Relaxed crystal structures

Hf2W2Os3 (I4/mmm), relaxed in r2SCAN:
{"group": "I4/mmm", "cell": {"a": 3.199, "c": 22.428}, "sites": [["Os", "2a", 0, 0, 0], ["Hf", "4e", 0, 0, 0.4272], ["Os", "4e", 0, 0, 0.1451], ["W", "4e", 0, 0, 0.282]]}

Hf2W2Re2Os (I4/mmm), no spin, relaxed in r2SCAN:
{"group": "I4/mmm", "cell": {"a": 3.192, "c": 22.681}, "sites": [["Os", "2a", 0, 0, 0], ["Hf", "4e", 0, 0, 0.4284], ["Re", "4e", 0, 0, 0.1488], ["W", "4e", 0, 0, 0.2865]]}

Hf3WOs4 (I4/mmm), relaxed in r2SCAN:
{"group": "I4/mmm", "cell": {"a": 4.527, "c": 12.872}, "sites": [["W", "2a", 0, 0, 0], ["Hf", "2b", 0, 0, 0.5], ["Hf", "4e", 0, 0, 0.2499], ["Os", "8g", 0, 0.5, 0.1234]]}

WOs (Pm-3m), no spin, relaxed in r2SCAN:
{"group": "Pm-3m", "cell": {"a": 3.118}, "sites": [["W", "1a", 0, 0, 0], ["Os", "1b", 0.5, 0.5, 0.5]]}

Hf4ReOs3 (I4/mmm), relaxed in r2SCAN:
{"group": "I4/mmm", "cell": {"a": 4.589, "c": 13}, "sites": [["Re", "2a", 0, 0, 0], ["Os", "2b", 0, 0, 0.5], ["Os", "4e", 0, 0, 0.2503], ["Hf", "8g", 0, 0.5, 0.1245]]}

Hf2OsIr5 (I4/mmm), relaxed in r2SCAN:
{"group": "I4/mmm", "cell": {"a": 5.593, "c": 7.843}, "sites": [["Os", "2a", 0, 0, 0], ["Ir", "2b", 0, 0, 0.5], ["Hf", "4c", 0, 0.5, 0], ["Ir", "8f", 0.25, 0.25, 0.25]]}

Hf4Os3Ir (I4/mmm), relaxed in r2SCAN:
{"group": "I4/mmm", "cell": {"a": 4.611, "c": 12.893}, "sites": [["Ir", "2a", 0, 0, 0], ["Os", "2b", 0, 0, 0.5], ["Os", "4e", 0, 0, 0.2499], ["Hf", "8g", 0, 0.5, 0.125]]}

Hf3ZrOs4 (I4/mmm), relaxed in r2SCAN:
{"group": "I4/mmm", "cell": {"a": 4.597, "c": 13.004}, "sites": [["Zr", "2a", 0, 0, 0], ["Hf", "2b", 0, 0, 0.5], ["Hf", "4e", 0, 0, 0.2502], ["Os", "8g", 0, 0.5, 0.1256]]}

Hf3NbOs4 (I4/mmm), relaxed in r2SCAN:
{"group": "I4/mmm", "cell": {"a": 4.56, "c": 12.895}, "sites": [["Nb", "2a", 0, 0, 0], ["Hf", "2b", 0, 0, 0.5], ["Hf", "4e", 0, 0, 0.2496], ["Os", "8g", 0, 0.5, 0.1235]]}

Hf4RuOs3 (I4/mmm), relaxed in r2SCAN:
{"group": "I4/mmm", "cell": {"a": 4.583, "c": 12.963}, "sites": [["Ru", "2a", 0, 0, 0], ["Os", "2b", 0, 0, 0.5], ["Os", "4e", 0, 0, 0.2496], ["Hf", "8g", 0, 0.5, 0.1248]]}
